Relaxed point defects in MgCu2Pt3 (Cmmm)

Each is one defect in a periodic cell, named by the atoms that it adds and removes. Nearby atoms may have rearranged, and its site needn't be the most stable one. Unless it was free, the lattice is the bulk crystal's, which may come from another functional.

One Mg vacancy (Cu24Mg11Pt36), relaxed in r2SCAN:
71
Lattice="-5.9091 5.8908 -7.2637 -5.9091 -5.8908 -7.2637 -23.6363 0 -14.5274" pbc="T T T"
Pt -33.479 0 -27.278
Cu -31.564 0 -25.434
Pt -29.545 0 -23.626
Cu -25.629 -1.975 -21.791
Cu -27.565 0 -21.791
Cu -25.629 1.975 -21.791
Pt -25.635 -3.929 -19.971
Pt -27.542 -1.97 -19.981
Pt -23.636 -1.962 -19.982
Pt -25.64 0 -19.983
Pt -21.632 0 -19.983
Pt -27.542 1.97 -19.981
Pt -23.636 1.962 -19.982
Pt -25.635 3.929 -19.971
Mg -23.636 0 -18.162
Mg -23.636 -3.878 -18.124
Cu -25.621 -1.953 -18.148
Cu -21.652 -1.953 -18.148
Cu -19.746 0 -18.149
Cu -25.621 1.953 -18.148
Cu -21.652 1.953 -18.148
Mg -23.636 3.878 -18.124
Pt -17.727 0 -16.378
Pt -21.632 -3.921 -16.338
Pt -19.726 -1.962 -16.347
Pt -23.636 -1.895 -16.274
Pt -21.66 0 -16.304
Pt -23.636 1.895 -16.274
Pt -19.726 1.962 -16.347
Pt -21.632 3.921 -16.338
Cu -21.658 -1.937 -14.527
Mg -17.727 -1.944 -14.527
Cu -13.796 -1.937 -14.527
Cu -19.716 0 -14.527
Cu -15.739 0 -14.527
Cu -21.658 1.937 -14.527
Mg -17.727 1.944 -14.527
Cu -13.796 1.937 -14.527
Pt -11.818 -1.895 -12.781
Pt -13.794 0 -12.751
Pt -11.818 1.895 -12.781
Pt -13.822 -3.921 -12.717
Pt -15.729 -1.962 -12.708
Pt -17.727 0 -12.677
Pt -15.729 1.962 -12.708
Pt -13.822 3.921 -12.717
Mg -11.818 -3.878 -10.931
Cu -13.803 -1.953 -10.907
Cu -9.833 -1.953 -10.907
Cu -15.709 0 -10.906
Mg -11.818 0 -10.893
Cu -13.803 1.953 -10.907
Cu -9.833 1.953 -10.907
Mg -11.818 3.878 -10.931
Pt -9.819 -3.929 -9.084
Pt -11.818 -1.962 -9.073
Pt -7.913 -1.97 -9.074
Pt -13.822 0 -9.072
Pt -9.814 0 -9.072
Pt -11.818 1.962 -9.073
Pt -7.913 1.97 -9.074
Pt -9.819 3.929 -9.084
Cu -9.825 -1.975 -7.264
Mg -5.909 -1.965 -7.264
Mg -11.818 0 -7.264
Cu -7.889 0 -7.264
Cu -9.825 1.975 -7.264
Mg -5.909 1.965 -7.264
Pt -5.909 0 -5.429
Cu -3.89 0 -3.621
Pt -1.976 0 -1.777
